Relaxed point defects in LuIn3O6 (R3)

Each is one defect in a periodic cell, named by the atoms that it adds and removes. Nearby atoms may have rearranged, and its site needn't be the most stable one. Unless it was free, the lattice is the bulk crystal's, which may come from another functional.

O in place of one Lu atom (In18Lu5O37, charge +2, atomic moments summing to 2.5 μB), loosely relaxed in r2SCAN:
60
Lattice="-2.7677 7.9896 -4.8962 -5.5354 6.3917 4.8962 5.5354 6.3917 4.8962" pbc="T T T"
O -2.059 6.231 -3.687
O -1.619 9.53 -3.691
In -2.823 8.009 -2.672
O -0.976 7.94 -1.449
O -3.612 9.586 -1.438
O -0.85 4.647 -1.19
O -0.886 11.357 -1.202
In -2.862 11.202 -0.404
In -0.013 6.414 -0.342
Lu -0.042 3.173 0.444
Lu -0.003 12.746 0.405
Lu -5.607 12.815 0.393
O -2.864 8.338 0.772
O -2.071 3.05 1.166
O -1.529 6.163 1.212
O 0.753 7.792 1.237
O -4.114 8.162 1.205
O -2.216 9.494 1.222
O 1.085 11.046 1.196
O -4.412 11.201 1.247
O -4.69 14.594 1.243
O 0.833 14.599 1.174
O -1.671 15.895 1.231
O 0.784 5.006 1.273
O -2.002 12.497 1.257
In -2.843 4.766 2.135
In 2.75 4.835 2.115
In -2.773 14.341 2.141
In 0.021 9.517 2.157
In -5.55 9.715 2.205
In -5.507 16.08 2.748
In 2.743 11.177 2.788
In -0.043 15.972 2.751
In 0.011 6.39 2.867
In -2.834 11.234 2.856
O 1.848 12.904 3.535
O -3.624 6.247 3.626
O -0.866 10.945 3.596
O -1.184 4.84 3.686
O 1.966 6.216 3.658
O -0.871 8.149 3.675
O 1.635 9.552 3.675
O -3.921 9.65 3.716
O -3.597 12.979 3.717
O -1.087 14.359 3.71
O -3.579 15.8 3.66
O -0.858 17.751 3.659
O -3.942 19.096 3.664
In -2.827 8.014 4.529
In 2.785 7.981 4.534
In 0.029 12.718 4.472
In -2.778 17.547 4.568
Lu -0.002 9.568 5.288
Lu -2.764 14.402 5.291
O -2.012 9.48 6.103
O 0.799 11.456 6.112
O -1.527 12.811 6.138
O -1.888 16.182 6.15
In -0.061 12.69 7.788
O -0.775 14.554 8.487

O in place of one Lu atom (In18Lu5O37, charge -2, atomic moments summing to 0.9 μB), loosely relaxed in r2SCAN:
60
Lattice="-2.7677 7.9896 -4.8962 -5.5354 6.3917 4.8962 5.5354 6.3917 4.8962" pbc="T T T"
In -2.773 7.993 -2.588
O -0.972 7.946 -1.454
O -3.64 9.555 -1.417
O -0.802 4.613 -1.269
O -0.834 11.327 -1.218
O -3.899 12.767 -1.193
In -2.813 11.12 -0.388
In -0.149 6.452 -0.313
Lu -0.026 3.183 0.378
Lu -5.562 12.8 0.386
Lu 0.022 12.766 0.399
O 1.104 11.055 1.148
O -4.619 14.606 1.118
O 1.143 1.544 1.169
O -2.049 3.064 1.165
O 0.867 4.96 1.22
O 0.815 7.82 1.239
O -1.922 9.77 1.238
O -4.374 11.166 1.241
O -1.969 12.532 1.244
O -7.563 12.61 1.177
O 0.843 14.586 1.204
O -1.65 15.938 1.207
O -1.525 6.252 1.269
O -4.942 7.784 1.265
O -2.535 8.481 1.299
In -2.78 4.844 2.087
In 2.744 4.775 2.126
In -5.503 9.577 2.082
In -2.763 14.356 2.083
In 0.061 9.547 2.166
In 2.798 11.152 2.734
In -5.515 15.984 2.704
In -0.03 15.999 2.738
In -0.015 6.351 2.774
In -2.792 11.251 2.874
O 1.848 12.831 3.454
O -1.127 14.361 3.617
O -3.562 15.823 3.61
O -0.84 17.761 3.65
O -3.612 6.209 3.66
O 1.914 6.196 3.693
O -0.794 8.166 3.668
O 4.68 8.165 3.679
O -3.883 9.617 3.67
O 1.666 9.569 3.666
O -0.813 11.032 3.654
O -3.662 12.99 3.657
In -2.777 7.987 4.455
In 2.763 7.963 4.549
In -2.769 17.575 4.525
In 0.132 12.864 4.575
Lu -2.755 14.354 5.231
Lu -0.011 9.603 5.263
O -1.985 9.425 6.1
O 0.821 11.377 6.135
O -1.694 12.701 6.099
O -1.924 16.173 6.096
In -0.035 12.797 7.668
O -1.14 11.178 8.549

O in place of one Lu atom (In18Lu5O37, charge -4, atomic moments summing to 0.9 μB), loosely relaxed in r2SCAN:
60
Lattice="-2.7677 7.9896 -4.8962 -5.5354 6.3917 4.8962 5.5354 6.3917 4.8962" pbc="T T T"
In -2.752 7.986 -2.527
O -3.193 10.128 -2.245
O -0.965 7.949 -1.357
O -0.821 4.551 -1.168
O -0.756 11.299 -1.175
O -3.874 12.702 -1.126
O -4.151 9.077 -0.553
In -0.125 6.38 -0.264
In -2.813 10.907 -0.294
Lu 0.005 12.706 0.443
Lu -5.524 12.815 0.423
Lu -0.047 3.042 0.595
O -6.996 15.756 1.061
O 1.16 11.038 1.188
O -7.524 12.59 1.239
O -4.559 14.593 1.165
O 0.871 4.903 1.279
O -1.524 6.289 1.338
O 0.844 7.757 1.274
O -1.918 9.891 1.345
O -4.413 11.226 1.349
O -1.96 12.624 1.262
O 0.845 14.544 1.274
O -1.644 15.94 1.255
O -4.861 7.769 1.397
In -2.763 4.852 2.113
In -0.047 9.504 2.069
In -2.731 14.357 2.147
In 2.772 4.748 2.161
In -5.445 9.575 2.18
In -5.5 15.955 2.711
In -0.008 6.292 2.832
In 2.8 11.095 2.78
In -2.72 11.209 2.849
In 0.049 16.022 2.77
O 1.918 12.795 3.525
O 1.623 9.493 3.595
O -3.572 6.18 3.673
O 1.936 6.162 3.728
O -0.779 8.137 3.694
O -0.753 11.095 3.733
O -3.638 12.937 3.723
O -1.137 14.349 3.671
O -3.56 15.81 3.67
O -0.826 17.764 3.677
O -3.875 19.155 3.708
O 4.688 8.123 3.776
O -3.875 9.623 3.775
In -2.734 7.979 4.452
In 2.731 7.938 4.566
In 0.188 12.931 4.631
In -2.736 17.556 4.576
Lu 0.048 9.627 5.246
Lu -2.745 14.334 5.274
O 3.319 9.509 5.952
O -1.916 9.425 6.129
O -1.869 16.138 6.142
O 0.82 11.383 6.181
O -1.676 12.721 6.19
In -0.011 12.777 7.742

O in place of one In atom (In17Lu6O37, charge +1, atomic moments summing to 1.7 μB), loosely relaxed in r2SCAN:
60
Lattice="-2.7677 7.9896 -4.8962 -5.5354 6.3917 4.8962 5.5354 6.3917 4.8962" pbc="T T T"
O -2.194 9.247 -3.682
O -2.982 8.221 -3.251
In 0.034 9.538 -2.05
O -0.832 4.643 -1.217
O -0.808 11.342 -1.224
O -0.98 8.022 -1.143
O -3.7 9.56 -1.096
In 0.036 6.417 -0.326
In -2.754 11.207 -0.286
Lu -2.779 7.99 0.122
Lu -0.091 3.278 0.309
Lu 0.032 12.749 0.361
Lu -5.474 12.807 0.367
O -2.029 3.036 1.207
O 0.851 4.978 1.249
O -1.62 6.39 1.242
O -4.741 7.807 1.25
O 1.134 11.115 1.19
O -7.453 12.392 1.201
O -1.937 12.608 1.238
O -4.708 14.637 1.218
O 1.222 14.657 1.184
O -1.51 15.873 1.208
O 0.876 7.814 1.29
O -1.957 9.767 1.278
O -4.392 11.218 1.331
In -2.776 4.849 2.101
In 2.775 4.782 2.111
In -5.497 9.587 2.079
In -0.023 9.571 2.1
In -2.738 14.359 2.104
In 0.035 6.374 2.77
In -2.766 11.161 2.825
In 2.723 11.243 2.821
In 0.023 16.051 2.839
O 4.656 8.192 3.624
O -1.067 14.38 3.626
O -3.518 15.81 3.611
O -1.103 4.818 3.687
O -3.62 6.249 3.729
O 1.991 6.218 3.718
O -0.734 8.132 3.693
O -3.908 9.54 3.742
O 1.59 9.646 3.677
O -0.868 10.953 3.741
O -3.548 12.963 3.686
O -0.827 17.806 3.664
O 1.851 12.851 3.751
In -2.667 7.982 4.418
In 2.714 8.078 4.432
In -2.774 17.564 4.481
In -0.031 12.744 4.582
Lu -0.011 9.557 5.32
Lu -2.726 14.399 5.256
O -2.116 9.33 6.121
O -1.646 12.744 6.131
O -1.897 16.246 6.119
O 0.796 11.341 6.208
In -0.006 12.811 7.679
O -1.12 11.188 8.558

O in place of one In atom (In17Lu6O37, charge -1), loosely relaxed in r2SCAN:
60
Lattice="-2.7677 7.9896 -4.8962 -5.5354 6.3917 4.8962 5.5354 6.3917 4.8962" pbc="T T T"
O -1.741 9.512 -3.49
In -2.803 7.96 -2.688
O -0.868 4.625 -1.23
O -0.826 11.363 -1.181
O -1.133 7.997 -1.142
O -3.657 9.389 -1.108
In -0.009 6.367 -0.385
In -2.769 11.176 -0.352
Lu 0.184 3.081 0.321
Lu -0.007 12.782 0.391
Lu -5.483 12.933 0.379
Lu -2.755 7.986 0.481
O -1.897 2.964 1.206
O 0.852 4.971 1.221
O -1.621 6.289 1.196
O -4.793 7.81 1.228
O -1.909 9.821 1.241
O -4.414 11.236 1.185
O -7.488 12.642 1.218
O 0.766 7.805 1.257
O 1.154 11.173 1.26
O -1.965 12.619 1.271
O 0.8 14.565 1.3
O -1.634 15.981 1.254
O -4.615 14.496 1.424
In -2.731 4.701 1.988
In 0.008 9.594 2.089
In -5.541 9.654 2.077
In 2.757 4.825 2.171
In -2.724 14.388 2.185
In 0.005 6.32 2.739
In -5.546 15.969 2.657
In -2.779 11.191 2.784
In 2.76 11.175 2.791
In 0.004 16.005 2.811
O -2.739 7.811 3.505
O -3.985 9.677 3.543
O -1.125 4.769 3.635
O -3.321 6.494 3.565
O -0.914 8.03 3.612
O -0.824 17.855 3.626
O 1.932 6.24 3.688
O 4.698 8.138 3.654
O 1.605 9.544 3.66
O -0.827 10.988 3.671
O -3.559 12.93 3.748
O 1.938 12.921 3.718
O -1.108 14.397 3.706
O -3.586 15.845 3.726
In -0.013 12.76 4.549
In -2.751 17.613 4.543
In 2.774 8.001 4.585
Lu -0.169 9.502 5.261
Lu -2.798 14.399 5.288
O -1.644 12.758 6.124
O -1.923 16.204 6.122
O 0.817 11.349 6.156
O -1.945 9.515 6.311
In -0.029 12.817 7.624
O -1.067 11.283 8.639

O in place of one In atom (In17Lu6O37, charge -3), loosely relaxed in r2SCAN:
60
Lattice="-2.7677 7.9896 -4.8962 -5.5354 6.3917 4.8962 5.5354 6.3917 4.8962" pbc="T T T"
O -1.273 7.35 -1.694
O -0.876 4.524 -1.243
O -3.651 9.57 -1.17
O -0.852 11.415 -1.243
O -0.748 8.435 -0.723
In 0 6.245 -0.317
In -2.794 11.243 -0.323
Lu -2.818 7.95 -0.022
Lu -0.046 3.051 0.378
Lu 0.084 12.821 0.396
Lu -5.677 12.871 0.439
O 1.276 1.641 1.141
O -7.604 12.453 1.099
O 0.679 14.671 1.124
O -2.049 3.088 1.171
O 0.783 4.909 1.234
O -1.658 6.383 1.188
O -4.742 7.822 1.197
O -2.031 9.773 1.247
O 1.073 11.046 1.151
O -1.956 12.631 1.231
O -4.641 14.636 1.191
O 0.827 7.735 1.306
O -4.464 11.256 1.262
In -0.08 9.538 2.041
In -2.794 4.82 2.109
In 2.719 4.823 2.115
In -5.544 9.592 2.066
In -2.756 14.403 2.086
In -5.561 16.076 2.645
In -2.808 11.185 2.745
In 2.73 11.263 2.699
In 0.08 15.948 2.705
In -0.058 6.378 2.777
O -3.6 6.244 3.636
O 1.882 6.21 3.643
O 4.668 8.136 3.616
O -0.858 8.167 3.642
O -3.936 9.617 3.634
O 1.616 9.581 3.6
O -0.888 11.012 3.638
O -1.154 14.402 3.645
O -3.605 15.836 3.605
O -0.793 17.735 3.625
O -1.167 4.841 3.693
O 1.748 12.767 3.743
O -3.625 12.943 3.663
In -2.788 8.037 4.493
In 2.706 7.991 4.506
In -2.747 17.558 4.476
In -0.107 12.779 4.568
Lu 0.011 9.625 5.21
Lu -2.831 14.413 5.227
O 1.064 8.018 6.12
O -1.946 9.527 6.072
O -1.692 12.784 6.112
O -1.934 16.118 6.105
O 0.774 11.374 6.186
In -0.013 12.796 7.68
O -1.145 11.185 8.514

O in place of one In atom (In17Lu6O37, charge -5), loosely relaxed in r2SCAN:
60
Lattice="-2.7677 7.9896 -4.8962 -5.5354 6.3917 4.8962 5.5354 6.3917 4.8962" pbc="T T T"
O -1.724 9.491 -3.58
In -2.808 7.996 -2.649
O -0.847 4.68 -1.264
O -0.858 11.386 -1.228
O -3.728 9.408 -1.141
O -1.346 8.212 -1.011
In 0.03 6.525 -0.606
In -2.822 11.197 -0.412
Lu 0.213 3.148 0.266
Lu -0.049 12.835 0.331
Lu -5.41 13.261 0.333
Lu -2.784 8.006 0.554
O -4.047 15.097 0.58
O 0.818 7.844 1.034
O -1.676 6.264 1.099
O -1.941 9.911 1.149
O -4.421 11.306 1.109
O -1.869 3.031 1.197
O 0.82 5.024 1.191
O -4.857 7.858 1.168
O 1.149 11.243 1.198
O -7.512 12.689 1.203
O -1.977 12.657 1.231
O 0.837 14.574 1.243
In 0.047 9.635 1.95
In -2.87 4.725 2.025
In -5.529 9.733 2.019
In 2.718 4.897 2.139
In -2.857 14.362 2.131
O -5.074 13.803 2.386
In -0.087 6.407 2.647
In -5.53 15.946 2.57
In -2.762 11.171 2.737
In 2.769 11.226 2.777
In -0.035 15.987 2.765
O -0.848 8.243 3.17
O -3.631 6.131 3.487
O -3.989 9.676 3.476
O -1.109 4.799 3.578
O 1.892 6.305 3.65
O 4.682 8.201 3.638
O 1.671 9.579 3.562
O -0.825 10.961 3.61
O -1.096 14.352 3.646
O 1.899 12.935 3.711
O -3.563 15.903 3.651
O -0.801 17.743 3.656
O -3.307 12.806 3.905
In -2.709 17.695 4.513
In 2.777 8.079 4.569
In -0.045 12.663 4.576
Lu -0.388 9.14 5.071
Lu -2.711 14.422 5.235
O 1.213 8.008 6.12
O 0.712 11.254 6.05
O -1.927 16.256 6.094
O -2.102 9.582 6.21
O -1.63 12.835 6.214
In 0.016 12.832 7.67
O -1.143 11.272 8.605

O in place of one In atom (In17Lu6O37, charge +2, atomic moments summing to 2.6 μB), loosely relaxed in r2SCAN:
60
Lattice="-2.7677 7.9896 -4.8962 -5.5354 6.3917 4.8962 5.5354 6.3917 4.8962" pbc="T T T"
O -2.25 9.206 -3.658
O -3.006 8.165 -3.287
O -0.832 4.634 -1.197
O -0.821 11.333 -1.231
O -0.994 8.021 -1.137
O -3.702 9.531 -1.082
In 0.048 6.409 -0.341
In -2.756 11.216 -0.282
Lu -2.74 8.014 0.172
Lu -0.079 3.267 0.318
Lu 0.018 12.739 0.347
Lu -5.476 12.811 0.352
O -2.017 3.017 1.221
O 0.846 4.989 1.247
O -1.638 6.39 1.227
O -4.722 7.827 1.224
O 1.144 11.136 1.218
O -7.407 12.337 1.235
O -1.942 12.612 1.242
O -4.724 14.644 1.22
O 1.198 14.625 1.204
O -1.519 15.869 1.203
O 0.857 7.818 1.28
O -1.948 9.774 1.273
O -4.383 11.23 1.329
In -2.777 4.838 2.09
In -5.489 9.605 2.086
In -0.014 9.58 2.103
In -2.749 14.363 2.105
In 0.043 6.381 2.773
In -2.76 11.168 2.827
In 2.739 11.214 2.827
In -5.502 15.933 2.84
In 0.004 16.05 2.835
O 4.664 8.194 3.616
O -1.073 14.388 3.632
O -3.529 15.813 3.621
O -0.833 17.817 3.64
O -1.105 4.818 3.673
O 1.993 6.216 3.704
O -3.63 6.258 3.717
O -0.731 8.137 3.686
O -3.905 9.549 3.737
O 1.602 9.641 3.684
O -0.857 10.958 3.736
O -3.54 12.968 3.693
O 1.878 12.851 3.798
In -2.667 7.988 4.408
In 2.725 8.062 4.443
In -2.774 17.576 4.482
In -0.06 12.757 4.575
Lu -0.013 9.551 5.317
Lu -2.74 14.416 5.259
O -2.12 9.339 6.115
O -1.639 12.762 6.136
O -1.88 16.261 6.109
O 0.809 11.362 6.177
In -2.76 11.18 6.997
In -0.009 12.814 7.678
O -1.117 11.19 8.551

O in place of one In atom (In17Lu6O37, charge -2, atomic moments summing to 0.9 μB), loosely relaxed in r2SCAN:
60
Lattice="-2.7677 7.9896 -4.8962 -5.5354 6.3917 4.8962 5.5354 6.3917 4.8962" pbc="T T T"
O -1.746 9.524 -3.477
In -2.795 7.982 -2.645
O -0.845 4.648 -1.225
O -0.827 11.357 -1.173
O -1.127 8.017 -1.114
O -3.661 9.388 -1.077
In 0.01 6.382 -0.361
In -2.775 11.182 -0.352
Lu 0.2 3.096 0.318
Lu -0.004 12.782 0.401
Lu -5.496 12.931 0.371
Lu -2.764 7.988 0.575
O -1.874 2.958 1.231
O -1.617 6.276 1.199
O -4.843 7.827 1.203
O 0.809 7.805 1.206
O -1.888 9.835 1.241
O -4.417 11.24 1.183
O -7.495 12.657 1.232
O 0.836 4.979 1.25
O 1.16 11.173 1.265
O -1.976 12.632 1.251
O 0.814 14.557 1.312
O -1.618 15.993 1.273
O -4.633 14.497 1.408
In -2.754 4.687 1.977
In 0.046 9.574 2.126
In -5.531 9.66 2.098
In 2.739 4.81 2.167
In -2.735 14.398 2.163
In -5.545 15.974 2.672
In -0.01 6.38 2.776
In -2.764 11.19 2.784
In 2.787 11.21 2.797
In 0.009 16.001 2.818
O -2.952 7.545 3.323
O -3.564 6.272 3.518
O -1.141 4.782 3.637
O -0.631 8.159 3.596
O -3.973 9.71 3.56
O -0.835 17.823 3.637
O 1.957 6.233 3.7
O 4.692 8.147 3.654
O 1.713 9.627 3.694
O -0.811 11.037 3.653
O -3.549 12.946 3.727
O -1.105 14.391 3.687
O -3.589 15.843 3.715
O -3.859 19.247 3.744
O 1.963 12.947 3.75
In -0.001 12.765 4.544
In 2.768 8.013 4.59
In -2.759 17.609 4.552
Lu -0.177 9.485 5.22
Lu -2.766 14.405 5.276
O 0.808 11.351 6.119
O -1.669 12.743 6.114
O -1.908 16.217 6.114
O -1.947 9.51 6.308
In -0.085 12.802 7.607

O in place of one In atom (In17Lu6O37, charge -4, atomic moments summing to 0.9 μB), relaxed in r2SCAN:
60
Lattice="-2.7677 7.9896 -4.8962 -5.5354 6.3917 4.8962 5.5354 6.3917 4.8962" pbc="T T T"
O -1.749 9.552 -3.531
In -2.808 8 -2.686
O -0.838 4.72 -1.284
O -0.87 11.394 -1.195
O -3.7 9.4 -1.14
O -1.295 8.142 -1.048
In 0.037 6.522 -0.585
In -2.829 11.197 -0.385
Lu 0.181 3.16 0.268
Lu -5.464 13.165 0.253
Lu -0.04 12.828 0.353
O -4.039 14.956 0.444
Lu -2.801 7.991 0.517
O -1.659 6.286 1.115
O 0.804 7.85 1.064
O -4.429 11.297 1.118
O -1.904 3.026 1.177
O 0.845 5.024 1.183
O -4.86 7.847 1.165
O -1.932 9.859 1.179
O 1.14 11.22 1.206
O -1.979 12.64 1.247
O -7.514 12.687 1.192
O 0.824 14.586 1.247
O -1.585 15.992 1.244
In -2.866 4.732 1.995
In 0.04 9.614 2.011
In -5.531 9.715 2.029
In 2.73 4.879 2.143
In -2.817 14.378 2.128
O -5.018 14.003 2.193
In -0.071 6.382 2.662
In -2.777 11.166 2.745
In -5.591 16.019 2.678
In 2.769 11.232 2.766
In -0.02 15.997 2.772
O -0.743 8.207 3.339
O -1.115 4.751 3.534
O -3.641 6.12 3.451
O -3.999 9.684 3.494
O 4.671 8.202 3.627
O 1.678 9.608 3.593
O -0.841 10.978 3.626
O -1.105 14.363 3.649
O 1.903 6.284 3.657
O 1.902 12.947 3.694
O -3.571 15.889 3.653
O -0.81 17.744 3.658
O -3.389 12.857 3.84
In -2.73 17.673 4.509
In 2.762 8.062 4.556
In -0.04 12.697 4.558
Lu -0.299 9.291 5.142
Lu -2.725 14.427 5.244
O 0.711 11.248 6.021
O -1.927 16.252 6.096
O -1.64 12.813 6.179
O -2.04 9.538 6.278
In 0 12.831 7.662
O -1.143 11.27 8.609

Lu in place of one O atom (In18Lu7O35, charge +1), loosely relaxed in r2SCAN:
60
Lattice="-2.7677 7.9896 -4.8962 -5.5354 6.3917 4.8962 5.5354 6.3917 4.8962" pbc="T T T"
In -2.809 8.01 -2.841
O -0.802 4.574 -1.31
O -3.527 9.376 -1.208
O -0.819 11.402 -1.105
In -0.143 6.502 -0.585
In -2.799 11.212 -0.369
Lu 0.089 9.517 -0.161
Lu -0.016 3.283 0.261
Lu -5.504 12.759 0.343
Lu -2.845 7.909 0.422
Lu -0.03 12.851 0.414
O -4.58 14.565 1.02
O 0.839 5.058 1.2
O -1.716 9.67 1.158
O -4.355 11.105 1.188
O 1.016 11.068 1.224
O -1.918 2.996 1.263
O -4.773 7.773 1.259
O -7.515 12.606 1.257
O -1.986 12.574 1.281
O 0.825 14.61 1.254
O -1.619 15.927 1.33
O 0.919 8.098 1.413
O -1.73 6.433 1.454
In -5.561 9.569 2.045
In -2.768 4.74 2.102
In 2.717 4.763 2.168
In -2.782 14.365 2.171
In -5.914 15.802 2.167
In 0.038 9.635 2.589
In 0.015 6.386 2.727
In -2.788 11.217 2.786
In 2.791 11.175 2.783
In 0.03 15.938 2.831
O 4.584 8.189 3.548
O -3.865 9.565 3.507
O -1.101 4.776 3.646
O -3.619 6.1 3.632
O 1.932 6.248 3.702
O 1.969 12.942 3.668
O -3.523 12.967 3.693
O -1.054 14.335 3.729
O -3.532 15.818 3.738
O -0.77 17.701 3.68
O -3.89 19.11 3.713
O -0.733 8.114 3.812
O -0.926 10.994 3.834
O 1.67 9.745 3.927
In -2.768 7.924 4.198
In 2.743 8.028 4.587
In 0.022 12.718 4.614
In -2.672 17.59 4.552
Lu -2.678 14.278 5.337
O -4.604 7.789 5.538
Lu -0.095 9.539 5.546
O -2.192 9.408 6.018
O -1.953 16.206 6.108
O 0.812 11.363 6.198
O -1.61 12.658 6.198
In -0.045 12.775 7.77

Lu in place of one O atom (In18Lu7O35, charge +3), loosely relaxed in r2SCAN:
60
Lattice="-2.7677 7.9896 -4.8962 -5.5354 6.3917 4.8962 5.5354 6.3917 4.8962" pbc="T T T"
In -2.886 7.928 -2.868
O -0.817 4.629 -1.285
O -3.505 9.353 -1.265
O -0.843 11.232 -1.236
In -0.067 6.441 -0.487
In -2.828 11.198 -0.418
Lu 0.14 9.705 -0.018
Lu -0.002 3.215 0.298
Lu -5.519 12.737 0.273
Lu -0.058 12.889 0.337
Lu -2.931 7.973 0.424
O 1.006 1.379 0.931
O -4.56 14.498 1.016
O 0.851 5.059 1.146
O -4.382 11.074 1.144
O -1.941 2.992 1.229
O -1.61 6.417 1.151
O -4.851 7.798 1.217
O 0.779 8.035 1.231
O -1.734 9.667 1.177
O -1.999 12.525 1.215
O -7.51 12.589 1.229
O 0.778 14.594 1.227
O 0.97 11.141 1.31
O -1.614 15.898 1.288
In -2.748 4.777 2.009
In 2.727 4.713 2.093
In -5.608 9.582 2.06
In -2.74 14.325 2.114
In -5.729 15.618 2.315
In -0.043 9.593 2.648
In 0.006 6.361 2.706
In -2.831 11.193 2.753
In 2.764 11.173 2.787
In 0.019 15.949 2.798
O -3.902 9.551 3.535
O -1.119 4.765 3.56
O -3.583 6.17 3.558
O 1.929 6.222 3.629
O 4.633 8.178 3.602
O -3.605 12.973 3.648
O -0.792 17.717 3.61
O 1.975 12.956 3.666
O -1.105 14.33 3.685
O -3.639 15.855 3.652
O -3.909 19.088 3.677
O -0.749 8.045 3.813
O 1.642 9.706 3.882
O -1.001 10.972 3.869
In -2.784 7.956 4.305
In -2.66 17.597 4.518
In 2.737 8.019 4.554
In -0.003 12.708 4.566
Lu -2.686 14.267 5.29
Lu -0.08 9.53 5.577
O -2.169 9.294 6.075
O -2.023 16.189 6.101
O 0.825 11.386 6.152
O -1.635 12.656 6.172
In -0.048 12.765 7.716

Lu in place of one O atom (In18Lu7O35, charge +5), loosely relaxed in r2SCAN:
60
Lattice="-2.7677 7.9896 -4.8962 -5.5354 6.3917 4.8962 5.5354 6.3917 4.8962" pbc="T T T"
O -1.646 9.381 -3.785
O -1.992 6.213 -3.614
In -2.893 7.945 -2.876
O -0.818 11.158 -1.284
O -0.819 4.607 -1.211
O -3.437 9.319 -1.238
In -2.845 11.179 -0.397
In 0.095 6.186 -0.212
Lu 0.089 9.674 0.011
Lu -0.004 3.105 0.355
Lu -5.53 12.765 0.353
Lu -0.038 12.88 0.358
Lu -2.975 7.937 0.484
O -4.624 14.551 1.148
O -1.567 6.421 1.175
O -4.895 7.842 1.225
O 0.757 7.953 1.156
O -1.744 9.629 1.192
O -4.378 11.087 1.181
O -2 12.516 1.191
O -1.947 2.983 1.276
O 0.823 4.924 1.317
O 0.959 11.069 1.257
O 0.766 14.593 1.253
O -1.623 15.919 1.302
In -2.722 4.776 2.065
In 2.771 4.854 2.104
In -5.613 9.614 2.104
In -2.734 14.318 2.082
In -5.451 16.106 2.207
In -0.042 9.552 2.648
In -0.005 6.333 2.835
In -2.819 11.198 2.769
In 2.778 11.187 2.828
In 0.014 15.967 2.823
O -1.144 4.77 3.643
O -3.584 6.178 3.594
O -3.915 9.566 3.569
O -3.74 15.882 3.597
O 1.939 6.218 3.661
O 4.658 8.153 3.662
O -3.658 12.987 3.673
O 2.007 12.982 3.673
O -1.138 14.355 3.661
O -0.797 17.732 3.657
O -3.909 19.102 3.668
O -0.937 11.035 3.785
O -0.738 8.037 3.856
O 1.658 9.688 3.859
In -2.783 7.963 4.246
In -0.003 12.756 4.538
In -2.674 17.625 4.541
In 2.744 8.013 4.582
Lu -2.662 14.336 5.277
Lu 0.042 9.624 5.54
O -2.085 9.584 5.859
O 0.892 11.475 6.136
O -2.027 16.228 6.118
O -1.615 12.74 6.153
In -0.03 12.781 7.705

Lu in place of one O atom (In18Lu7O35, charge -1), loosely relaxed in r2SCAN:
60
Lattice="-2.7677 7.9896 -4.8962 -5.5354 6.3917 4.8962 5.5354 6.3917 4.8962" pbc="T T T"
In -2.626 8.012 -3.119
O -0.797 4.462 -1.516
In -0.151 9.442 -1.35
O -3.673 9.527 -1.226
O -0.892 11.56 -1.246
In -0.027 6.449 -0.874
In -2.784 11.224 -0.426
Lu -2.539 7.902 -0.329
Lu 0.011 3.336 0.178
Lu -5.505 12.732 0.246
Lu 0.019 12.83 0.335
O -7.513 12.475 0.946
O 1.044 1.809 1.146
O -1.948 3.044 1.062
O 0.847 5.079 1.1
O -4.505 7.846 1.134
O 1.124 11.133 1.078
O 0.913 14.658 1.063
O -4.353 11.15 1.191
O -1.955 12.564 1.196
O -1.818 6.502 1.342
O -1.954 9.586 1.261
O -4.635 14.349 1.314
O 0.874 7.901 1.389
In -5.588 9.543 1.843
In -2.721 4.723 2.003
In 2.732 4.806 2.08
In 0.053 9.653 2.079
In -2.698 14.366 2.1
Lu -2.838 7.985 2.517
In 2.798 11.203 2.593
In 0.047 6.393 2.652
In -2.721 11.196 2.733
In 0.05 15.94 2.651
O -0.769 17.735 3.505
O -1.117 4.83 3.554
O 1.962 6.274 3.6
O 1.703 9.642 3.611
O -0.782 10.974 3.603
O 1.822 12.803 3.561
O -3.437 12.907 3.643
O -1.043 14.374 3.617
O -3.504 15.752 3.593
O -3.596 6.36 3.743
O -0.969 8.097 3.741
O -3.705 9.557 3.7
In -2.744 17.524 4.349
In 2.839 8.022 4.392
In -0.003 12.767 4.534
Lu 0.122 9.61 5.208
Lu -2.822 14.306 5.233
In -2.627 8.036 5.29
O 1.177 7.923 6.04
O -1.96 16.127 5.96
O -1.569 12.762 6.096
O -1.718 9.594 6.245
O 0.863 11.402 6.163
In -0.03 12.698 7.692
O -0.756 14.533 8.385
O -1.141 11.175 8.546

Lu in place of one O atom (In18Lu7O35, charge +2, atomic moments summing to 0.8 μB), loosely relaxed in r2SCAN:
60
Lattice="-2.7677 7.9896 -4.8962 -5.5354 6.3917 4.8962 5.5354 6.3917 4.8962" pbc="T T T"
In -2.85 7.967 -2.847
O -0.81 4.595 -1.279
O -3.499 9.368 -1.238
O -0.831 11.35 -1.154
In -0.11 6.464 -0.517
In -2.809 11.211 -0.376
Lu 0.115 9.606 -0.093
Lu -0.007 3.255 0.295
Lu -5.503 12.758 0.319
Lu -2.877 7.94 0.425
Lu -0.046 12.869 0.383
O 0.968 1.386 0.797
O -4.561 14.548 1.02
O 0.85 5.074 1.174
O -4.796 7.792 1.25
O -1.725 9.672 1.17
O -4.365 11.097 1.179
O -1.925 2.995 1.259
O -1.652 6.409 1.299
O 0.856 8.079 1.34
O 0.999 11.103 1.259
O -7.504 12.604 1.255
O -1.993 12.56 1.267
O 0.8 14.603 1.25
O -1.614 15.921 1.32
In -2.752 4.761 2.068
In 2.725 4.754 2.141
In -5.576 9.579 2.066
In -2.758 14.358 2.161
In -5.811 15.728 2.236
In 0.008 9.628 2.619
In 0.015 6.38 2.731
In -2.808 11.218 2.786
In 2.783 11.177 2.795
In 0.029 15.949 2.825
O -3.882 9.57 3.537
O -1.103 4.777 3.616
O -3.59 6.147 3.602
O 4.621 8.186 3.592
O 1.936 6.247 3.675
O -3.565 12.981 3.686
O 1.973 12.951 3.672
O -1.071 14.34 3.722
O -3.555 15.842 3.717
O -0.771 17.717 3.661
O -3.893 19.108 3.705
O -0.738 8.094 3.813
O 1.661 9.73 3.913
O -0.956 10.99 3.855
In -2.771 7.955 4.255
In -2.66 17.602 4.549
In 2.747 8.029 4.582
In 0.014 12.719 4.602
Lu -2.676 14.283 5.326
Lu -0.083 9.541 5.564
O -2.18 9.368 6.048
O -1.976 16.203 6.123
O 0.824 11.378 6.185
O -1.614 12.667 6.194
In -0.04 12.774 7.752
